Relaxed structures from a DFT study of interstitial H in amorphous In-Zn oxide (In:Zn = 5:1)

They can include metastable forms and reference structures, such as a clean host or a free molecule. Learned potentials proposed many of the starting structures, and made any amorphous part.

A periodic cell (HIn60O102Zn12, charge +1), relaxed in HSE06:
175
Lattice="13.2524 0 0 0 13.2524 0 0 0 13.2524" pbc="T T T"
O 12.235 5.492 0.018
O 2.054 6.799 0.025
In 10.818 7.006 0.01
In 6.875 9.641 0.041
O 4.773 9.824 0.224
Zn 4.418 11.673 0.196
In 7.516 6.447 0.35
O 9.023 0.089 0.538
O 3.593 1.941 0.503
O 6.455 4.627 0.478
In 10.123 11.506 0.615
O 11.333 2.912 0.673
O 6.068 12.744 0.821
H 2.901 0.023 0.926
O 1.711 4.173 0.89
Zn 9.806 4.342 1.073
O 1.522 9.3 1.309
O 6.956 8.106 1.399
O 8.367 10.604 1.369
O 11.713 10.253 1.456
O 3.271 12.629 1.543
In 10.186 1.403 1.658
In 13.026 12.024 1.716
In 1.819 2.251 1.768
In 12.722 4.551 1.809
In 4.864 0.981 1.904
In 2.37 5.915 1.878
In 13.014 8.254 1.9
O 11.002 7.637 2.002
O 8.428 5.705 2.125
O 11.105 12.789 2.075
O 8.86 2.968 2.188
In 7.057 4.083 2.437
O 3.505 7.618 2.448
O 0.745 0.559 2.51
In 7.226 11.92 2.545
O 0.431 6.308 2.62
Zn 10.332 9.483 2.681
O 10.913 4.759 2.874
O 6.022 2.348 2.975
O 0.443 3.256 3.112
Zn 7.36 8.577 3.127
O 3.281 1.703 3.271
In 2.301 9.38 3.312
O 0.897 11.3 3.293
In 9.936 6.546 3.481
In 2.426 12.808 3.537
O 5.613 12.939 3.553
O 8.427 13.228 3.573
O 10.981 1.66 3.707
O 3.083 4.949 3.682
O 3.469 10.999 3.883
O 5.84 4.816 4
O 9.169 8.46 3.963
O 0.162 8.864 3.965
O 6.796 10.363 3.989
In 9.873 3.392 4.149
In 13.049 1.45 4.217
In 4.382 3.257 4.237
In 4.345 6.888 4.218
O 10.804 10.63 4.233
In 10.339 12.794 4.238
Zn 1.235 4.469 4.434
O 6.373 7.529 4.481
In 6.893 1.063 4.656
In 12.849 10.834 4.857
O 8.914 5.443 5.016
In 5.186 11.316 4.971
O 2.768 8.22 5.09
O 8.31 2.49 5.237
O 11.319 7.145 5.231
O 12.279 12.934 5.189
O 1.721 0.572 5.263
In 0.21 7.46 5.461
In 6.908 5.727 5.565
Zn 6.987 9.036 5.592
O 0.349 2.925 5.667
O 5.221 1.799 5.806
In 10.385 9.11 5.766
O 1.167 5.721 5.898
O 10.706 3.863 6.079
O 4.809 6.231 6.229
O 1.238 10.548 6.21
O 6.453 12.63 6.232
O 9.69 12.787 6.25
O 3.452 3.728 6.283
O 5.269 9.465 6.497
In 2.054 2.248 6.63
O 3.816 11.739 6.603
In 10.211 5.857 6.663
In 3.104 9.546 6.745
O 8.523 9.692 6.657
O 11.725 10.511 6.763
In 1.858 12.443 6.796
In 2.913 5.882 6.977
In 8.156 11.759 6.977
In 8.932 2.987 7.139
O 6.897 4.191 7.193
O 7.465 6.975 7.232
In 12.305 3.3 7.269
In 11.485 12.837 7.289
In 5.163 3.165 7.383
O 0.154 8.145 7.469
In 4.894 0.051 7.567
O 10.464 7.683 7.687
In 5.47 7.711 7.75
O 2.783 0.776 7.911
O 11.293 1.64 7.859
O 3.319 7.77 7.983
In 0.079 10.191 8.101
O 0.195 12.609 8.051
O 9.408 4.734 8.33
O 12.468 5.115 8.324
O 0.824 2.763 8.378
In 8.619 8.369 8.432
O 8.634 1.668 8.595
O 2.133 10.117 8.738
O 2.894 4.918 8.801
O 5.421 1.734 8.854
In 7.373 5.338 8.943
In 12.28 7.135 8.857
O 7.643 11.746 8.918
O 6.688 8.848 9.173
O 5.551 6.256 9.341
O 10.822 12.513 9.338
In 1.016 0.973 9.428
In 0.971 4.642 9.404
O 4.678 12.386 9.496
In 10.386 1.418 9.79
Zn 7.303 1.865 9.913
In 2.487 8.294 9.888
In 6.104 10.787 9.864
O 8.629 6.672 9.979
O 9.438 9.535 10.011
O 0.895 6.839 10.062
O 12.599 10.088 10.075
Zn 3.997 5.532 10.303
O 4.447 9.71 10.333
In 9.164 11.657 10.352
O 7.344 3.837 10.465
In 2.939 11.187 10.463
O 1.233 12.457 10.522
In 9.979 5.16 10.573
In 4.347 0.873 10.683
O 12.419 1.059 10.74
O 2.513 1.755 10.74
O 11.368 6.875 10.726
Zn 5.506 7.918 10.663
O 10.814 3.301 10.806
In 12.403 12.122 10.847
O 8.715 0.433 10.935
O 3.747 7.262 11.23
Zn 8.498 8.161 11.185
In 11.187 9.176 11.264
O 0.69 4.212 11.397
O 4.139 4.083 11.532
O 6.122 1.493 11.658
O 2.084 9.556 11.654
O 7.23 11.161 11.736
O 10.701 11.291 11.884
In 6.035 3.607 12.03
O 3.497 12.589 12.01
In 12.419 2.752 12.108
In 0.427 6.412 12.079
O 6.833 7.852 12.073
Zn 1.589 0.107 12.285
In 2.449 3.198 12.333
In 7.419 13.239 12.514
O 9.692 8.593 12.642
O 9.344 5.536 12.745
O 12.665 8.298 12.771
Zn 0.613 9.962 12.837
O 0.232 11.894 12.946
O 0.873 1.776 13.038
In 3.236 8.47 13.122

A periodic cell (HIn60O102Zn12, charge +1), relaxed in r2SCAN:
175
Lattice="13.2524 0 0 0 13.2524 0 0 0 13.2524" pbc="T T T"
O 12.233 5.4 -0.001
O 2.03 6.754 0.013
O 4.397 2.318 0.133
In 6.791 9.693 0.059
O 4.698 9.875 0.244
In 7.613 6.568 0.309
Zn 4.249 11.708 0.37
O 6.247 4.806 0.502
H 5.324 5.102 0.549
In 10.101 11.478 0.599
O 11.352 2.831 0.707
O 6.044 12.659 0.777
O 8.817 13.223 0.766
O 1.773 4.11 0.92
Zn 9.808 4.288 1.047
O 1.501 9.279 1.303
O 3.091 12.96 1.328
O 6.833 8.117 1.406
O 8.429 10.491 1.447
O 11.705 10.201 1.491
In 4.836 1.018 1.749
In 10.117 1.354 1.697
In 12.987 11.973 1.74
In 1.649 2.197 1.775
In 12.669 4.561 1.853
In 2.308 5.92 1.891
In 12.936 8.3 1.906
O 10.923 7.623 1.984
O 8.366 5.715 2.087
O 11.062 12.75 2.075
O 8.811 2.97 2.162
O 3.515 7.612 2.385
O 0.592 0.546 2.527
In 7.053 4.123 2.519
In 7.283 12.014 2.465
O 0.364 6.329 2.632
Zn 10.186 9.506 2.637
O 10.839 4.744 2.853
O 5.995 2.391 2.976
O 3.254 1.817 3.067
Zn 7.315 8.631 3.106
O 0.382 3.269 3.154
In 2.295 9.368 3.296
O 0.911 11.28 3.3
In 2.454 12.807 3.351
In 9.881 6.549 3.477
O 5.589 13.003 3.486
O 8.416 0.032 3.625
O 10.932 1.645 3.738
O 3.02 5.002 3.696
O 3.528 10.992 3.688
O 5.758 4.889 3.985
O 9.11 8.464 3.967
O 0.127 8.858 3.973
O 6.831 10.42 3.961
In 4.316 3.278 4.188
In 9.835 3.391 4.186
In 4.371 6.893 4.182
O 10.766 10.635 4.213
In 13.006 1.432 4.258
In 10.312 12.785 4.28
Zn 1.213 4.449 4.474
O 6.388 7.55 4.496
In 6.838 1.104 4.66
In 12.829 10.817 4.852
In 5.182 11.363 4.871
O 8.853 5.383 4.961
O 1.772 0.594 5.143
O 2.805 8.218 5.072
O 11.235 7.125 5.218
O 12.276 12.917 5.239
O 8.302 2.477 5.324
In 0.121 7.428 5.442
In 6.87 5.699 5.609
Zn 7 9.084 5.561
O 0.302 2.905 5.694
In 10.365 9.109 5.739
O 5.129 1.84 5.807
O 1.082 5.699 5.931
O 10.725 3.896 6.085
O 3.338 3.781 6.175
O 4.811 6.241 6.241
O 1.23 10.533 6.189
O 6.453 12.667 6.188
O 9.68 12.859 6.303
O 5.303 9.497 6.511
O 3.795 11.756 6.478
In 2.036 2.23 6.606
In 10.069 5.833 6.688
In 3.127 9.574 6.735
O 8.525 9.704 6.659
In 1.824 12.461 6.7
O 11.704 10.501 6.767
In 2.874 5.952 6.931
In 8.138 11.78 6.977
In 9.117 2.762 7.217
O 6.814 4.205 7.24
O 7.561 6.932 7.231
In 12.302 3.318 7.323
In 11.493 12.839 7.333
In 5.009 3.292 7.39
O 0.177 8.137 7.45
In 4.861 0.111 7.463
O 10.501 7.624 7.716
In 5.51 7.738 7.731
O 2.767 0.752 7.875
O 11.125 1.705 7.854
O 3.327 7.784 7.974
In 0.086 10.195 8.098
O 0.224 12.624 8.063
O 0.822 2.722 8.388
O 9.385 4.622 8.382
O 12.498 5.064 8.445
In 8.662 8.357 8.423
O 3.018 4.856 8.723
O 2.15 10.137 8.716
O 8.591 1.578 8.761
O 5.34 1.794 8.788
In 12.331 7.103 8.851
O 7.721 11.786 8.949
In 7.355 5.296 9.001
O 6.754 8.868 9.161
O 5.576 6.339 9.333
In 1.087 4.585 9.41
O 4.693 12.361 9.362
O 10.924 12.485 9.364
In 1.117 0.975 9.512
Zn 7.127 2.047 9.776
In 6.137 10.812 9.817
In 10.389 1.368 9.924
In 2.501 8.312 9.885
O 8.658 6.648 10
O 0.967 6.788 10.028
O 9.524 9.498 10.003
O 12.675 10.057 10.099
Zn 4.032 5.601 10.251
O 4.484 9.702 10.27
In 2.976 11.181 10.439
In 9.265 11.596 10.363
In 10.043 5.143 10.54
In 4.372 0.804 10.612
O 2.666 1.931 10.631
O 7.112 3.861 10.579
O 1.318 12.493 10.628
Zn 5.511 7.96 10.655
O 12.47 1.07 10.776
O 11.451 6.829 10.766
O 10.826 3.279 10.87
In 12.5 12.115 10.906
O 9.067 0.261 11.211
O 3.761 7.306 11.248
Zn 8.489 8.199 11.15
In 11.244 9.129 11.289
O 6.252 1.324 11.431
O 0.726 4.182 11.411
O 4.099 4.406 11.677
O 2.098 9.56 11.651
O 7.281 11.1 11.718
O 10.805 11.205 11.926
O 3.634 12.547 11.946
In 0.42 6.366 12.043
In 12.476 2.741 12.142
In 5.786 3.347 12.126
O 6.835 7.904 12.06
In 2.542 3.225 12.335
In 7.429 13.167 12.465
O 9.678 8.518 12.642
Zn 1.825 13.156 12.634
O 9.326 5.47 12.75
O 12.677 8.26 12.79
Zn 0.63 9.925 12.831
O 1.079 1.716 13.026
O 0.274 11.853 12.986
In 10.834 6.941 13.25
In 3.228 8.439 13.152

A periodic cell (HIn60O102Zn12, charge +1), relaxed in HSE06:
175
Lattice="13.2524 0 0 0 13.2524 0 0 0 13.2524" pbc="T T T"
O 12.249 5.424 0.019
O 2.052 6.768 0.026
O 4.415 2.285 0.09
In 6.793 9.688 0.052
In 7.617 6.567 0.318
O 4.701 9.86 0.253
Zn 4.27 11.709 0.37
O 6.262 4.795 0.486
H 5.343 5.09 0.534
In 10.101 11.508 0.594
O 8.862 0.018 0.72
O 11.356 2.843 0.701
O 6.066 12.671 0.778
O 1.847 4.108 0.919
Zn 9.805 4.297 1.06
O 1.487 9.268 1.33
O 3.112 12.962 1.336
O 6.887 8.134 1.4
O 8.418 10.538 1.424
O 11.693 10.214 1.481
In 4.835 1.025 1.732
In 10.137 1.372 1.696
In 12.974 11.978 1.745
In 1.644 2.221 1.78
In 12.652 4.588 1.871
In 2.328 5.917 1.893
In 12.944 8.294 1.937
O 10.946 7.611 1.986
O 8.363 5.71 2.09
O 11.065 12.765 2.071
O 8.829 2.974 2.188
O 3.513 7.597 2.41
O 0.594 0.561 2.527
In 7.061 4.119 2.512
In 7.277 12.01 2.47
O 0.385 6.323 2.614
Zn 10.201 9.513 2.628
O 6.008 2.389 2.926
O 10.835 4.759 2.874
O 3.259 1.835 3.043
O 0.374 3.289 3.143
Zn 7.3 8.636 3.122
In 2.307 9.381 3.299
O 0.887 11.292 3.303
In 2.432 12.822 3.331
In 9.872 6.559 3.478
O 5.613 13.012 3.473
O 8.424 0.008 3.624
O 10.944 1.652 3.739
O 3.042 4.992 3.702
O 3.509 11.029 3.681
O 9.117 8.475 3.942
O 5.793 4.863 3.995
O 0.14 8.849 4.001
O 6.795 10.426 3.969
In 4.333 3.281 4.162
In 9.846 3.393 4.195
In 4.353 6.919 4.206
O 10.78 10.644 4.212
In 13.013 1.438 4.258
In 10.322 12.788 4.282
Zn 1.227 4.471 4.464
O 6.371 7.558 4.501
In 6.861 1.116 4.623
In 5.163 11.406 4.846
In 12.834 10.816 4.863
O 8.853 5.403 4.971
O 1.776 0.601 5.137
O 2.859 8.293 5.057
O 11.217 7.156 5.232
O 12.275 12.926 5.239
O 8.335 2.457 5.333
In 0.083 7.444 5.49
In 6.864 5.721 5.604
Zn 6.954 9.101 5.582
O 5.16 1.863 5.698
O 0.32 2.908 5.693
In 10.345 9.133 5.721
O 1.122 5.75 5.901
O 10.734 3.91 6.088
O 3.369 3.754 6.227
O 4.794 6.253 6.232
O 1.229 10.538 6.21
O 6.436 12.671 6.198
O 9.692 12.803 6.303
O 3.789 11.746 6.471
In 2.04 2.234 6.621
O 5.3 9.492 6.577
In 10.055 5.833 6.689
O 8.52 9.705 6.654
In 1.817 12.466 6.678
In 3.134 9.573 6.752
O 11.716 10.481 6.754
In 2.886 5.916 6.96
In 8.121 11.779 6.972
In 9.137 2.776 7.218
O 6.819 4.227 7.227
O 7.529 6.947 7.232
In 5.094 3.206 7.307
In 12.311 3.312 7.312
In 11.496 12.846 7.332
In 4.852 0.04 7.503
O 0.14 8.133 7.485
O 10.476 7.595 7.734
In 5.495 7.727 7.75
O 11.133 1.71 7.846
O 2.769 0.737 7.854
O 3.312 7.776 7.974
O 0.226 12.633 8.044
In 0.081 10.193 8.104
O 0.818 2.71 8.396
O 9.373 4.626 8.373
O 12.502 5.061 8.422
In 8.649 8.354 8.418
O 5.355 1.743 8.737
O 2.139 10.113 8.732
O 8.612 1.602 8.755
O 2.928 4.908 8.767
In 12.301 7.088 8.87
O 7.714 11.749 8.938
In 7.34 5.286 9
O 6.757 8.852 9.185
O 5.567 6.327 9.334
In 1.036 4.582 9.436
O 4.692 12.339 9.393
O 10.928 12.498 9.359
In 1.123 0.962 9.508
Zn 7.127 2.016 9.767
In 6.143 10.789 9.838
In 10.39 1.371 9.922
In 2.477 8.289 9.879
O 8.636 6.619 10.004
O 9.516 9.496 9.996
O 0.922 6.801 10.068
O 12.644 10.078 10.093
Zn 4.017 5.596 10.253
O 4.484 9.704 10.287
In 9.271 11.594 10.338
In 10.027 5.14 10.549
In 2.96 11.156 10.451
In 4.373 0.77 10.641
O 2.675 1.886 10.642
O 7.089 3.837 10.558
O 1.304 12.482 10.618
Zn 5.51 7.948 10.664
O 12.465 1.071 10.784
O 11.409 6.824 10.759
O 10.822 3.283 10.87
In 12.493 12.12 10.909
Zn 8.49 8.178 11.143
O 9.043 0.249 11.168
O 3.747 7.31 11.238
In 11.233 9.143 11.287
O 6.249 1.299 11.418
O 0.718 4.17 11.429
O 4.098 4.381 11.663
O 2.085 9.547 11.653
O 7.268 11.097 11.725
O 10.796 11.219 11.923
O 3.611 12.519 11.95
In 12.473 2.736 12.141
In 5.783 3.334 12.104
In 0.441 6.374 12.078
O 6.839 7.895 12.073
In 2.553 3.208 12.33
In 7.443 13.16 12.461
O 9.689 8.514 12.625
Zn 1.816 13.158 12.637
O 9.334 5.49 12.769
O 12.669 8.26 12.78
Zn 0.626 9.919 12.854
O 1.084 1.728 13.037
O 0.271 11.853 13.002
In 3.233 8.445 13.121
In 10.849 6.957 13.244

A periodic cell (HIn60O102Zn12, charge +1), relaxed in r2SCAN:
175
Lattice="13.2524 0 0 0 13.2524 0 0 0 13.2524" pbc="T T T"
O 4.274 2.305 0.033
In 10.807 6.946 0.018
In 6.828 9.659 0.041
O 4.731 9.868 0.247
In 7.494 6.448 0.284
Zn 4.275 11.696 0.363
O 6.365 4.696 0.488
In 10.093 11.478 0.59
O 11.343 2.841 0.715
O 6.029 12.701 0.765
O 8.808 13.222 0.768
O 1.721 4.087 0.914
Zn 9.754 4.32 1.071
O 1.532 9.219 1.286
O 3.083 12.932 1.322
O 6.848 8.081 1.372
O 8.427 10.488 1.44
O 11.704 10.199 1.49
In 4.801 1.026 1.716
In 10.103 1.361 1.704
In 12.97 11.972 1.738
In 1.602 2.187 1.792
In 12.65 4.558 1.841
In 2.323 5.894 1.888
In 12.927 8.306 1.907
O 10.921 7.635 1.996
O 8.396 5.718 2.084
O 11.05 12.753 2.068
O 8.808 2.965 2.19
In 6.999 4.117 2.412
O 3.513 7.603 2.387
In 7.265 12.01 2.45
O 0.578 0.529 2.547
O 0.375 6.332 2.576
Zn 10.173 9.508 2.637
O 5.969 2.366 2.935
O 10.844 4.746 2.868
O 3.237 1.813 3.039
Zn 7.312 8.603 3.069
O 0.354 3.268 3.164
In 2.298 9.338 3.298
O 0.908 11.258 3.278
In 2.45 12.788 3.352
In 9.867 6.549 3.473
O 5.567 12.982 3.477
O 8.402 0.011 3.624
O 3.005 4.982 3.695
O 3.51 10.97 3.717
O 10.919 1.638 3.751
O 6.821 10.402 3.925
O 5.761 4.868 3.966
O 9.097 8.468 3.975
O 0.137 8.848 3.97
In 4.316 3.267 4.165
In 9.807 3.393 4.185
In 4.391 6.867 4.16
O 10.768 10.633 4.211
In 12.989 1.429 4.273
In 10.302 12.782 4.283
Zn 1.197 4.437 4.479
O 6.398 7.535 4.478
In 6.825 1.095 4.634
In 12.831 10.812 4.845
In 5.184 11.345 4.873
O 8.866 5.379 4.968
O 1.777 0.595 5.141
O 2.792 8.176 5.08
O 11.241 7.13 5.219
O 12.275 12.907 5.244
O 8.291 2.452 5.329
In 0.124 7.429 5.45
Zn 7.036 9.083 5.514
In 6.883 5.682 5.579
O 0.295 2.896 5.708
In 10.367 9.106 5.739
O 5.121 1.83 5.773
O 1.069 5.687 5.935
O 10.71 3.891 6.095
O 3.351 3.776 6.171
O 4.823 6.232 6.224
O 1.231 10.531 6.184
O 6.443 12.657 6.19
O 9.677 12.846 6.308
O 5.301 9.501 6.44
O 3.79 11.749 6.494
In 2.039 2.237 6.612
In 10.069 5.838 6.69
In 3.123 9.567 6.72
O 8.527 9.706 6.654
In 1.82 12.463 6.697
O 11.711 10.492 6.766
In 2.879 5.956 6.895
In 8.128 11.773 6.978
In 9.088 2.77 7.218
O 6.84 4.196 7.218
O 7.585 6.929 7.207
In 12.283 3.311 7.331
In 11.491 12.83 7.335
In 5.045 3.267 7.351
In 4.856 0.092 7.479
O 0.199 8.137 7.458
O 10.508 7.63 7.716
In 5.531 7.762 7.667
O 2.755 0.752 7.88
O 11.099 1.697 7.854
O 3.342 7.78 7.964
In 0.094 10.201 8.099
O 0.224 12.613 8.07
O 0.811 2.725 8.393
O 9.386 4.63 8.395
In 8.666 8.363 8.428
O 12.476 5.065 8.457
O 2.988 4.843 8.693
O 2.16 10.134 8.718
O 8.557 1.658 8.816
O 5.325 1.78 8.771
In 12.34 7.112 8.848
In 7.365 5.313 8.973
O 7.728 11.806 8.955
O 6.745 8.9 9.106
O 5.601 6.38 9.271
In 1.064 4.589 9.415
O 4.698 12.377 9.395
O 10.921 12.485 9.364
In 1.134 0.985 9.515
Zn 7.07 2.123 9.801
In 6.148 10.827 9.828
In 10.371 1.369 9.918
In 2.52 8.315 9.882
O 8.664 6.653 9.992
O 0.983 6.78 10.048
O 9.531 9.496 10.008
Zn 4.049 5.641 10.082
O 12.702 10.07 10.107
O 4.494 9.713 10.275
In 2.986 11.189 10.437
In 9.269 11.59 10.372
O 6.795 3.933 10.506
In 10.084 5.173 10.533
O 2.709 1.995 10.597
Zn 5.551 7.982 10.615
O 1.335 12.513 10.637
In 4.397 0.823 10.659
O 12.468 1.079 10.763
O 11.461 6.862 10.753
O 10.804 3.282 10.863
In 12.51 12.131 10.902
O 9.079 0.257 11.22
O 3.813 7.284 11.205
Zn 8.544 8.167 11.185
In 11.275 9.14 11.288
O 0.7 4.16 11.413
O 6.255 1.402 11.488
O 2.13 9.541 11.661
O 7.287 11.112 11.725
O 3.915 4.627 11.769
O 10.824 11.22 11.925
O 6.857 7.892 12.03
O 3.639 12.551 11.955
In 12.427 2.734 12.142
In 0.446 6.372 12.073
In 2.442 3.145 12.344
In 5.745 3.444 12.252
H 3.701 5.417 12.313
In 7.431 13.195 12.46
O 9.733 8.572 12.644
O 9.339 5.484 12.721
Zn 1.833 13.115 12.68
O 12.718 8.245 12.802
Zn 0.654 9.913 12.832
O 1.027 1.661 13.042
O 0.285 11.829 12.991
O 12.234 5.422 13.242
O 2.2 6.631 13.191
In 3.26 8.434 13.172

A periodic cell (HIn60O102Zn12, charge +1), relaxed in HSE06:
175
Lattice="13.2524 0 0 0 13.2524 0 0 0 13.2524" pbc="T T T"
O 12.253 5.441 0.006
In 10.828 6.962 0.013
In 6.828 9.655 0.038
In 7.506 6.45 0.292
O 4.732 9.851 0.258
Zn 4.292 11.693 0.372
O 6.408 4.681 0.462
In 10.091 11.505 0.588
O 8.86 0.02 0.72
O 11.352 2.851 0.707
O 6.049 12.714 0.767
O 1.795 4.084 0.912
Zn 9.757 4.329 1.081
O 1.525 9.214 1.309
O 3.103 12.934 1.335
O 6.907 8.094 1.367
O 8.405 10.54 1.411
O 11.694 10.21 1.48
In 4.8 1.032 1.695
In 10.127 1.379 1.703
In 12.957 11.976 1.748
In 1.595 2.208 1.797
In 12.639 4.582 1.856
In 2.346 5.89 1.893
In 12.945 8.294 1.932
O 10.952 7.619 1.998
O 8.402 5.715 2.085
O 11.053 12.764 2.069
O 8.83 2.97 2.212
In 7.012 4.114 2.396
O 3.513 7.59 2.406
O 0.58 0.543 2.548
In 7.252 12.002 2.461
O 0.399 6.324 2.556
Zn 10.206 9.509 2.635
O 5.984 2.364 2.871
O 10.847 4.759 2.887
O 3.245 1.834 3.01
Zn 7.302 8.609 3.084
O 0.35 3.286 3.155
In 2.309 9.356 3.303
O 0.887 11.27 3.284
In 2.43 12.804 3.337
In 9.862 6.557 3.471
O 5.59 12.988 3.471
O 8.409 13.239 3.622
O 3.029 4.975 3.7
O 3.492 11.009 3.719
O 10.932 1.644 3.752
O 9.111 8.479 3.948
O 6.786 10.408 3.939
O 5.799 4.85 3.961
O 0.151 8.839 3.993
In 4.338 3.276 4.13
In 9.82 3.396 4.191
In 4.375 6.901 4.182
O 10.784 10.642 4.212
In 12.996 1.434 4.274
In 10.31 12.787 4.285
Zn 1.214 4.455 4.471
O 6.384 7.544 4.482
In 6.848 1.112 4.589
In 12.835 10.811 4.857
In 5.165 11.384 4.864
O 8.868 5.401 4.976
O 1.783 0.6 5.136
O 2.85 8.254 5.061
O 11.226 7.161 5.233
O 12.274 12.916 5.245
O 8.327 2.433 5.333
In 0.087 7.446 5.493
Zn 6.991 9.098 5.536
O 5.159 1.88 5.643
In 6.876 5.702 5.569
O 0.314 2.897 5.707
In 10.348 9.129 5.726
O 1.109 5.74 5.9
O 10.719 3.902 6.098
O 3.374 3.753 6.224
O 4.806 6.243 6.211
O 1.23 10.534 6.204
O 6.416 12.666 6.211
O 9.686 12.791 6.306
O 5.297 9.502 6.498
O 3.78 11.738 6.503
In 2.044 2.239 6.627
In 10.059 5.838 6.69
In 3.125 9.565 6.736
O 8.521 9.709 6.65
In 1.81 12.466 6.677
O 11.723 10.473 6.754
In 2.892 5.916 6.921
In 8.108 11.776 6.973
In 9.105 2.786 7.218
O 6.844 4.217 7.199
O 7.547 6.944 7.208
In 5.122 3.185 7.267
In 12.291 3.301 7.32
In 11.491 12.834 7.333
In 4.842 0.013 7.543
O 0.161 8.136 7.489
O 10.48 7.604 7.73
In 5.513 7.751 7.685
O 11.105 1.699 7.846
O 2.752 0.734 7.863
O 3.325 7.77 7.963
In 0.089 10.201 8.105
O 0.222 12.614 8.05
O 0.805 2.71 8.402
O 9.372 4.637 8.384
O 12.484 5.062 8.427
In 8.648 8.358 8.423
O 5.337 1.734 8.715
O 2.902 4.888 8.733
O 2.147 10.111 8.737
O 8.575 1.684 8.807
In 12.31 7.097 8.861
O 7.715 11.768 8.944
In 7.347 5.303 8.966
O 6.742 8.882 9.129
O 5.587 6.365 9.271
In 1.014 4.584 9.437
O 10.923 12.495 9.357
In 1.141 0.97 9.511
O 4.696 12.362 9.45
Zn 7.059 2.089 9.783
In 10.369 1.373 9.913
In 2.496 8.293 9.878
In 6.153 10.802 9.856
O 8.636 6.626 9.995
O 9.519 9.494 10
Zn 4.033 5.632 10.084
O 0.941 6.789 10.083
O 12.67 10.09 10.101
O 4.491 9.714 10.291
In 9.273 11.588 10.344
O 6.779 3.907 10.481
In 10.06 5.172 10.544
In 2.969 11.165 10.454
O 2.715 1.953 10.609
Zn 5.543 7.966 10.625
O 1.317 12.501 10.628
In 4.396 0.795 10.72
O 11.418 6.861 10.741
O 12.46 1.077 10.772
O 10.8 3.289 10.86
In 12.496 12.135 10.903
O 9.055 0.243 11.172
O 3.791 7.287 11.197
Zn 8.542 8.15 11.178
In 11.26 9.15 11.281
O 0.697 4.143 11.428
O 6.261 1.375 11.476
O 2.114 9.528 11.664
O 7.274 11.109 11.732
O 3.92 4.618 11.772
O 10.812 11.231 11.923
O 6.858 7.886 12.041
O 3.608 12.521 11.97
In 12.423 2.729 12.137
In 0.464 6.381 12.102
In 5.758 3.442 12.235
In 2.453 3.13 12.34
H 3.701 5.401 12.314
In 7.45 13.187 12.459
O 9.743 8.562 12.626
O 9.354 5.506 12.735
Zn 1.816 13.113 12.689
O 12.71 8.244 12.795
Zn 0.645 9.909 12.852
O 0.277 11.83 13.01
O 1.033 1.673 13.053
In 3.258 8.441 13.148
O 4.299 2.276 13.228
O 2.209 6.647 13.207
